Relaxed point defects in NiFeCu2S4 (P-42m)

Each is one defect in a periodic cell, named by the atoms that it adds and removes. Nearby atoms may have rearranged, and its site needn't be the most stable one. Unless it was free, the lattice is the bulk crystal's, which may come from another functional.

One Cu vacancy (Cu15Fe8Ni8S32), relaxed in r2SCAN:
63
Lattice="0 -10.4413 0 5.2206 5.2206 -10.2409 20.8826 0 -20.4818" pbc="T T T"
S 24.823 -1.295 -29.463
Fe 23.491 2.614 -25.605
S 22.168 -3.94 -24.351
S 22.168 1.289 -24.351
Cu 20.884 -7.825 -23.037
Cu 20.881 -2.605 -23.047
S 19.597 -3.931 -21.734
S 16.947 -1.281 -21.733
S 19.597 1.281 -21.733
S 16.947 3.931 -21.734
Ni 15.664 -5.223 -20.478
Fe 18.274 -2.607 -20.479
Fe 18.271 2.607 -20.479
S 16.942 -3.926 -19.222
S 19.606 -1.283 -19.229
S 16.939 1.283 -19.229
Cu 18.272 -5.221 -17.922
Cu 15.623 -2.578 -17.943
Cu 18.272 0 -17.922
Cu 15.623 2.578 -17.901
S 16.942 -6.515 -16.621
S 14.375 -3.93 -16.614
S 11.757 -1.273 -16.61
S 16.939 -1.283 -16.614
S 14.347 1.273 -16.61
S 11.729 3.93 -16.614
Ni 15.664 -5.218 -15.365
Fe 13.037 -2.584 -15.381
Ni 10.465 -0.029 -15.383
Ni 15.639 0.029 -15.383
Fe 13.066 2.584 -15.381
S 14.372 -6.507 -14.119
S 11.731 -3.935 -14.119
S 14.381 -1.282 -14.111
S 11.722 1.282 -14.111
Cu 7.831 -5.221 -12.798
Cu 13.052 -5.221 -12.808
Cu 10.443 -2.616 -12.806
Cu 7.831 0 -12.794
Cu 13.052 0 -12.804
Cu 10.44 2.604 -12.796
S 9.16 -3.938 -11.492
S 6.51 -1.286 -11.483
S 9.152 1.286 -11.483
S 6.502 3.938 -11.492
Fe 7.845 -7.805 -10.221
Ni 5.244 -5.192 -10.219
Ni 10.418 -5.25 -10.219
Fe 7.816 -2.636 -10.221
Ni 5.219 0.002 -10.237
S 9.126 -6.494 -8.992
S 6.536 -3.948 -8.992
S 9.154 -1.29 -8.988
S 6.508 1.29 -8.988
Cu 5.259 -7.798 -7.66
Cu 5.259 -2.643 -7.702
Cu 7.831 0 -7.68
S 3.944 -3.937 -6.373
S 3.941 1.295 -6.38
Fe 2.612 -2.614 -5.124
Ni 5.219 -0.002 -5.124
S 3.935 -6.501 -3.869
S 3.935 -1.289 -3.869
